Relaxed surfaces of YAu3Zn2 (P-3m1)

Miller indices refer to the conventional cell with roughly a = 4.4 Å, c = 6.5 Å. A slab's termination, or an adsorbate's site, needn't be the most stable one. Unless it was free, the lattice is the bulk crystal's, which may come from another functional.

A (0001) slab (12 Au, 4 Y and 8 Zn atoms), relaxed in RPBE:
24
Lattice="4.5746 0 0 0 7.9234 0 0 0 28.2416" pbc="T T F"
Au 0 7.903 8.026
Zn 2.287 6.541 8.766
Zn 0 2.643 9.047
Au 2.287 1.391 9.109
Au 0 5.217 9.159
Y 2.287 3.971 10.849
Y 0 7.898 10.897
Au 0 2.621 12.403
Au 2.287 6.601 12.41
Zn 2.287 1.313 12.987
Zn 0 5.273 12.974
Au 2.287 3.966 14.093
Au 0 7.919 14.148
Zn 0 2.648 15.255
Zn 2.287 6.613 15.268
Au 2.287 1.341 15.838
Au 0 5.284 15.832
Y 2.287 3.987 17.345
Y 0 7.915 17.393
Au 0 2.571 19.133
Au 2.287 6.668 19.083
Zn 2.287 1.319 19.195
Zn 0 5.344 19.476
Au 2.287 3.982 20.215

A (0001) slab with H added as an adsorbate (24 Au, 1 H, 8 Y and 16 Zn atoms), relaxed in RPBE with the first 34 atoms held:
49
Lattice="4.5746 7.9234 0 -4.5746 7.9234 0 0 0 28.2416" pbc="T T F"
Au 0 7.903 6.776
Au 0 15.826 6.776
Zn -2.287 6.541 7.516
Zn 2.287 6.541 7.516
Zn 0 2.643 7.797
Zn 0 10.566 7.797
Au 0 5.217 7.909
Au -2.287 9.315 7.859
Au 2.287 9.315 7.859
Au 0 13.14 7.909
Y -2.287 3.971 9.599
Y 2.287 3.971 9.599
Y 0 7.898 9.647
Y 0 15.821 9.647
Au 0 2.621 11.153
Au -2.287 6.601 11.16
Au 2.287 6.601 11.16
Au 0 10.544 11.153
Zn 0 5.273 11.724
Zn -2.287 9.237 11.737
Zn 2.287 9.237 11.737
Zn 0 13.196 11.724
Au -2.287 3.966 12.843
Au 2.287 3.966 12.843
Au 0 7.919 12.898
Au 0 15.842 12.898
Zn 0 2.648 14.005
Zn -2.287 6.613 14.018
Zn 2.287 6.613 14.018
Zn 0 10.572 14.005
Au 0 5.284 14.582
Au -2.287 9.264 14.588
Au 2.287 9.264 14.588
Au 0 13.207 14.582
Y -2.275 3.988 16.081
Y 2.267 3.974 16.069
Y 0.013 7.909 16.147
Y -4.566 7.919 16.178
Au -2.211 6.692 17.799
Au 0.005 10.547 17.835
Au 0.009 2.595 17.878
Au 2.256 6.729 17.872
Zn -2.266 9.262 17.885
Zn 2.269 9.305 17.897
Zn 0.051 13.217 18.142
Zn 0.05 5.366 18.22
H -0.485 14.95 18.27
Au -2.25 4.029 18.947
Au -2.266 11.911 18.942

A (0001) slab with H added as an adsorbate (24 Au, 1 H, 8 Y and 16 Zn atoms), relaxed in RPBE with the first 34 atoms held:
49
Lattice="4.5746 7.9234 0 -4.5746 7.9234 0 0 0 28.2416" pbc="T T F"
Au 0 7.903 6.776
Au 0 15.826 6.776
Zn -2.287 6.541 7.516
Zn 2.287 6.541 7.516
Zn 0 2.643 7.797
Zn 0 10.566 7.797
Au 0 5.217 7.909
Au -2.287 9.315 7.859
Au 2.287 9.315 7.859
Au 0 13.14 7.909
Y -2.287 3.971 9.599
Y 2.287 3.971 9.599
Y 0 7.898 9.647
Y 0 15.821 9.647
Au 0 2.621 11.153
Au -2.287 6.601 11.16
Au 2.287 6.601 11.16
Au 0 10.544 11.153
Zn 0 5.273 11.724
Zn -2.287 9.237 11.737
Zn 2.287 9.237 11.737
Zn 0 13.196 11.724
Au -2.287 3.966 12.843
Au 2.287 3.966 12.843
Au 0 7.919 12.898
Au 0 15.842 12.898
Zn 0 2.648 14.005
Zn -2.287 6.613 14.018
Zn 2.287 6.613 14.018
Zn 0 10.572 14.005
Au 0 5.284 14.582
Au -2.287 9.264 14.588
Au 2.287 9.264 14.588
Au 0 13.207 14.582
Y -2.262 3.986 16.077
Y 2.262 3.986 16.077
Y 0 7.901 16.149
Y 0 15.832 16.19
Au -2.211 6.713 17.822
Au 2.211 6.713 17.822
Au 0 10.554 17.837
Au 0 2.589 17.886
Zn -2.263 9.286 17.878
Zn 2.263 9.286 17.878
Zn 0 13.215 18.12
Zn 0 5.341 18.292
H 0 14.941 18.284
Au -2.292 4.013 18.948
Au 2.292 4.013 18.948

A (0001) slab with H added as an adsorbate (24 Au, 1 H, 8 Y and 16 Zn atoms), relaxed in RPBE with the first 34 atoms held:
49
Lattice="4.5746 7.9234 0 -4.5746 7.9234 0 0 0 28.2416" pbc="T T F"
Au 0 7.903 6.776
Au 0 15.826 6.776
Zn -2.287 6.541 7.516
Zn 2.287 6.541 7.516
Zn 0 2.643 7.797
Zn 0 10.566 7.797
Au 0 5.217 7.909
Au -2.287 9.315 7.859
Au 2.287 9.315 7.859
Au 0 13.14 7.909
Y -2.287 3.971 9.599
Y 2.287 3.971 9.599
Y 0 7.898 9.647
Y 0 15.821 9.647
Au 0 2.621 11.153
Au -2.287 6.601 11.16
Au 2.287 6.601 11.16
Au 0 10.544 11.153
Zn 0 5.273 11.724
Zn -2.287 9.237 11.737
Zn 2.287 9.237 11.737
Zn 0 13.196 11.724
Au -2.287 3.966 12.843
Au 2.287 3.966 12.843
Au 0 7.919 12.898
Au 0 15.842 12.898
Zn 0 2.648 14.005
Zn -2.287 6.613 14.018
Zn 2.287 6.613 14.018
Zn 0 10.572 14.005
Au 0 5.284 14.582
Au -2.287 9.264 14.588
Au 2.287 9.264 14.588
Au 0 13.207 14.582
Y -2.293 3.992 16.084
Y 2.293 3.992 16.084
Y 0 7.913 16.145
Y 0 15.82 16.17
Au -2.255 6.641 17.825
Au 2.255 6.641 17.825
Au 0 2.552 17.883
Zn -2.262 9.221 17.902
Zn 2.262 9.221 17.902
Au 0 10.476 17.87
Zn 0 5.218 18.05
Zn 0 13.253 18.182
H 0 0.823 18.319
Au -2.261 11.897 18.953
Au 2.261 11.897 18.953

A (0001) slab with H added as an adsorbate (24 Au, 1 H, 8 Y and 16 Zn atoms), relaxed in RPBE with the first 34 atoms held:
49
Lattice="4.5746 7.9234 0 -4.5746 7.9234 0 0 0 28.2416" pbc="T T F"
Au 0 7.903 6.776
Au 0 15.826 6.776
Zn -2.287 6.541 7.516
Zn 2.287 6.541 7.516
Zn 0 2.643 7.797
Zn 0 10.566 7.797
Au 0 5.217 7.909
Au -2.287 9.315 7.859
Au 2.287 9.315 7.859
Au 0 13.14 7.909
Y -2.287 3.971 9.599
Y 2.287 3.971 9.599
Y 0 7.898 9.647
Y 0 15.821 9.647
Au 0 2.621 11.153
Au -2.287 6.601 11.16
Au 2.287 6.601 11.16
Au 0 10.544 11.153
Zn 0 5.273 11.724
Zn -2.287 9.237 11.737
Zn 2.287 9.237 11.737
Zn 0 13.196 11.724
Au -2.287 3.966 12.843
Au 2.287 3.966 12.843
Au 0 7.919 12.898
Au 0 15.842 12.898
Zn 0 2.648 14.005
Zn -2.287 6.613 14.018
Zn 2.287 6.613 14.018
Zn 0 10.572 14.005
Au 0 5.284 14.582
Au -2.287 9.264 14.588
Au 2.287 9.264 14.588
Au 0 13.207 14.582
Y -2.275 3.987 16.087
Y 2.271 4.011 16.088
Y 4.557 7.921 16.141
Y 0.027 7.898 16.156
Au -2.276 6.695 17.741
Au 0.041 2.556 17.827
Au 2.276 6.679 17.874
Zn -2.199 9.285 17.889
Zn 2.315 9.258 17.933
Au 0.074 10.556 17.912
Zn 0.02 13.279 18.159
Zn -0.01 5.41 18.472
Au 2.293 3.995 18.952
Au 2.256 11.887 19.072
H -1.054 4.704 19.961

A (0001) slab with CO added as an adsorbate (24 Au, 1 C, 1 O, 8 Y and 16 Zn atoms), relaxed in RPBE with the first 34 atoms held:
50
Lattice="4.5746 7.9234 0 -4.5746 7.9234 0 0 0 28.2416" pbc="T T F"
Au 0 7.903 6.776
Au 0 15.826 6.776
Zn -2.287 6.541 7.516
Zn 2.287 6.541 7.516
Zn 0 2.643 7.797
Zn 0 10.566 7.797
Au 0 5.217 7.909
Au -2.287 9.315 7.859
Au 2.287 9.315 7.859
Au 0 13.14 7.909
Y -2.287 3.971 9.599
Y 2.287 3.971 9.599
Y 0 7.898 9.647
Y 0 15.821 9.647
Au 0 2.621 11.153
Au -2.287 6.601 11.16
Au 2.287 6.601 11.16
Au 0 10.544 11.153
Zn 0 5.273 11.724
Zn -2.287 9.237 11.737
Zn 2.287 9.237 11.737
Zn 0 13.196 11.724
Au -2.287 3.966 12.843
Au 2.287 3.966 12.843
Au 0 7.919 12.898
Au 0 15.842 12.898
Zn 0 2.648 14.005
Zn -2.287 6.613 14.018
Zn 2.287 6.613 14.018
Zn 0 10.572 14.005
Au 0 5.284 14.582
Au -2.287 9.264 14.588
Au 2.287 9.264 14.588
Au 0 13.207 14.582
Y 0 0.004 16.137
Y -2.287 3.985 16.076
Y 2.287 3.986 16.123
Y 0 7.927 16.137
Au 2.287 6.646 17.8
Au -2.287 6.667 17.804
Au 0.014 2.584 17.86
Zn 2.287 9.244 17.887
Zn -2.287 9.258 17.896
Au -0.014 10.507 17.86
Zn 0.01 5.32 18.148
Zn -0.01 13.244 18.148
Au -2.287 3.983 18.934
Au 2.287 4.009 19.141
C -2.287 11.631 21.188
O -2.287 11.125 22.222

A (0001) slab with CO added as an adsorbate (24 Au, 1 C, 1 O, 8 Y and 16 Zn atoms), relaxed in RPBE with the first 34 atoms held:
50
Lattice="4.5746 7.9234 0 -4.5746 7.9234 0 0 0 28.2416" pbc="T T F"
Au 0 7.903 6.776
Au 0 15.826 6.776
Zn -2.287 6.541 7.516
Zn 2.287 6.541 7.516
Zn 0 2.643 7.797
Zn 0 10.566 7.797
Au 0 5.217 7.909
Au -2.287 9.315 7.859
Au 2.287 9.315 7.859
Au 0 13.14 7.909
Y -2.287 3.971 9.599
Y 2.287 3.971 9.599
Y 0 7.898 9.647
Y 0 15.821 9.647
Au 0 2.621 11.153
Au -2.287 6.601 11.16
Au 2.287 6.601 11.16
Au 0 10.544 11.153
Zn 0 5.273 11.724
Zn -2.287 9.237 11.737
Zn 2.287 9.237 11.737
Zn 0 13.196 11.724
Au -2.287 3.966 12.843
Au 2.287 3.966 12.843
Au 0 7.919 12.898
Au 0 15.842 12.898
Zn 0 2.648 14.005
Zn -2.287 6.613 14.018
Zn 2.287 6.613 14.018
Zn 0 10.572 14.005
Au 0 5.284 14.582
Au -2.287 9.264 14.588
Au 2.287 9.264 14.588
Au 0 13.207 14.582
Y -2.266 4.019 16.071
Y 2.266 4.019 16.071
Y 0 7.889 16.101
Y 0 15.79 16.311
Zn -2.256 9.274 17.69
Zn 2.256 9.274 17.69
Au 0 2.634 17.802
Au -2.173 6.648 17.802
Au 2.173 6.648 17.802
Au 0 10.474 17.894
Zn 0 13.163 18.015
Zn 0 5.298 18.354
C 0 15.761 18.817
Au -2.265 11.896 18.95
Au 2.265 11.896 18.95
O 0 15.784 19.989

A (0001) slab (24 Au, 8 Y and 16 Zn atoms), relaxed in RPBE with the first 34 atoms held:
48
Lattice="4.5746 7.9234 0 -4.5746 7.9234 0 0 0 28.2416" pbc="T T F"
Au 0 7.903 6.776
Au 0 15.826 6.776
Zn -2.287 6.541 7.516
Zn 2.287 6.541 7.516
Zn 0 2.643 7.797
Zn 0 10.566 7.797
Au 0 5.217 7.909
Au -2.287 9.315 7.859
Au 2.287 9.315 7.859
Au 0 13.14 7.909
Y -2.287 3.971 9.599
Y 2.287 3.971 9.599
Y 0 7.898 9.647
Y 0 15.821 9.647
Au 0 2.621 11.153
Au -2.287 6.601 11.16
Au 2.287 6.601 11.16
Au 0 10.544 11.153
Zn 0 5.273 11.724
Zn -2.287 9.237 11.737
Zn 2.287 9.237 11.737
Zn 0 13.196 11.724
Au -2.287 3.966 12.843
Au 2.287 3.966 12.843
Au 0 7.919 12.898
Au 0 15.842 12.898
Zn 0 2.648 14.005
Zn -2.287 6.613 14.018
Zn 2.287 6.613 14.018
Zn 0 10.572 14.005
Au 0 5.284 14.582
Au -2.287 9.264 14.588
Au 2.287 9.264 14.588
Au 0 13.207 14.582
Y -2.287 3.983 16.097
Y 2.287 3.981 16.096
Y 0 0.007 16.157
Y 0 7.931 16.157
Au -2.287 6.672 17.823
Au 2.287 6.667 17.812
Au -0.003 2.566 17.904
Au 0.003 10.489 17.904
Zn 2.287 9.241 17.962
Zn -2.287 9.251 17.955
Zn 0.001 5.344 18.211
Zn -0.001 13.268 18.211
Au -2.287 3.992 18.963
Au 2.287 3.985 18.962
